Relaxed structures: Pm-3m TiIr3(110) on Pm-3m YbIn(110)

1 cell of TiIr3(110) on 1 of YbIn(110), with [001] along [001]; the film is strained by −2.6% and −2.6% in the plane and +1.6% along its normal. The learned potential PET-MAD placed the film on the substrate, for up to three pairs of terminations. DFT then relaxed up to 6 Å on each side of the interface, with the rest of the substrate held and the rest of the film rigid, and the same atoms of each slab alone.

The interface (5 In, 15 Ir, 5 Ti and 5 Yb atoms), relaxed in r2SCAN+rVV10:
30
Lattice="3.7409 0 0 0 5.2905 0 0 0 40.32" pbc="T T F"
Yb 0 0.006 7.357
In 1.866 2.654 7.734
In 1.872 0.003 10.103
Yb 3.74 2.647 10.409
Yb 0 0 13.038
In 1.87 2.645 13.038
Yb 3.74 2.763 15.659
In 1.869 0.111 15.851
In 1.868 2.301 18.22
Yb 3.737 4.944 18.803
Ir 1.866 0.992 20.609
Ir 1.866 3.561 20.624
Ir 3.736 4.92 21.904
Ti 3.736 2.27 22.036
Ir 1.866 0.946 23.376
Ir 1.866 3.604 23.372
Ir 3.736 2.275 24.737
Ti 3.736 4.92 24.754
Ir 1.866 0.953 26.117
Ir 1.866 3.596 26.12
Ti 3.737 2.274 27.498
Ir 3.736 4.92 27.498
Ir 1.867 0.957 28.868
Ir 1.866 3.593 28.866
Ti 3.735 4.921 30.242
Ir 3.737 2.275 30.274
Ir 1.866 0.943 31.656
Ir 1.867 3.606 31.657
Ti 3.737 2.276 32.844
Ir 3.738 4.918 32.924

The strained slab of Pm-3m TiIr3(110) alone (15 Ir and 5 Ti atoms), relaxed in r2SCAN+rVV10:
20
Lattice="3.7409 0 0 0 5.2905 0 0 0 25.6" pbc="T T F"
Ir 1.863 0.974 6.685
Ir 1.863 3.543 6.685
Ti 3.733 2.259 7.991
Ir 3.733 4.904 7.983
Ir 1.863 0.933 9.341
Ir 1.863 3.585 9.341
Ir 3.733 2.259 10.73
Ti 3.733 4.904 10.756
Ir 1.863 0.936 12.095
Ir 1.863 3.58 12.098
Ti 3.733 2.258 13.476
Ir 3.733 4.904 13.476
Ir 1.863 0.94 14.846
Ir 1.863 3.576 14.844
Ti 3.732 4.905 16.22
Ir 3.734 2.258 16.252
Ir 1.863 0.926 17.634
Ir 1.864 3.59 17.635
Ti 3.734 2.26 18.822
Ir 3.735 4.902 18.902

The interface (5 In, 15 Ir, 5 Ti and 5 Yb atoms), relaxed in r2SCAN+rVV10:
30
Lattice="3.7409 0 0 0 5.2905 0 0 0 40.32" pbc="T T F"
Yb 0 0.006 7.336
In 1.866 2.654 7.713
In 1.872 0.003 10.082
Yb 3.74 2.647 10.388
Yb 0 0 13.017
In 1.87 2.645 13.017
Yb 3.74 2.399 15.641
In 1.869 5.029 15.793
In 1.868 2.814 18.199
Yb 3.738 0.089 18.607
Ir 1.867 4.373 20.592
Ti 1.867 1.753 20.876
Ir 3.737 0.407 21.971
Ir 3.737 3.105 22.033
Ir 1.867 1.733 23.418
Ti 1.867 4.389 23.507
Ir 3.737 0.413 24.806
Ir 3.737 3.063 24.803
Ti 1.867 1.733 26.195
Ir 1.867 4.379 26.194
Ir 3.738 0.41 27.575
Ir 3.737 3.057 27.572
Ir 1.868 1.735 28.935
Ti 1.867 4.381 28.945
Ir 3.737 0.413 30.315
Ir 3.739 3.056 30.317
Ti 1.869 1.738 31.683
Ir 1.869 4.382 31.711
Ir 0 0.444 32.97
Ir 3.738 3.029 32.971

The strained slab of Pm-3m TiIr3(110) alone (15 Ir and 5 Ti atoms), relaxed in r2SCAN+rVV10:
20
Lattice="3.7409 0 0 0 5.2905 0 0 0 25.6" pbc="T T F"
Ir 1.862 4.357 6.705
Ti 1.862 1.712 6.766
Ir 3.733 0.372 7.941
Ir 3.733 3.051 7.94
Ir 1.862 1.712 9.326
Ti 1.863 4.357 9.415
Ir 3.733 0.389 10.747
Ir 3.733 3.034 10.747
Ti 1.863 1.711 12.126
Ir 1.862 4.357 12.125
Ir 3.733 0.388 13.506
Ir 3.732 3.035 13.503
Ir 1.864 1.712 14.866
Ti 1.862 4.358 14.876
Ir 3.733 0.391 16.246
Ir 3.734 3.033 16.248
Ti 1.865 1.715 17.614
Ir 1.865 4.359 17.642
Ir 3.736 0.422 18.901
Ir 3.733 3.006 18.902
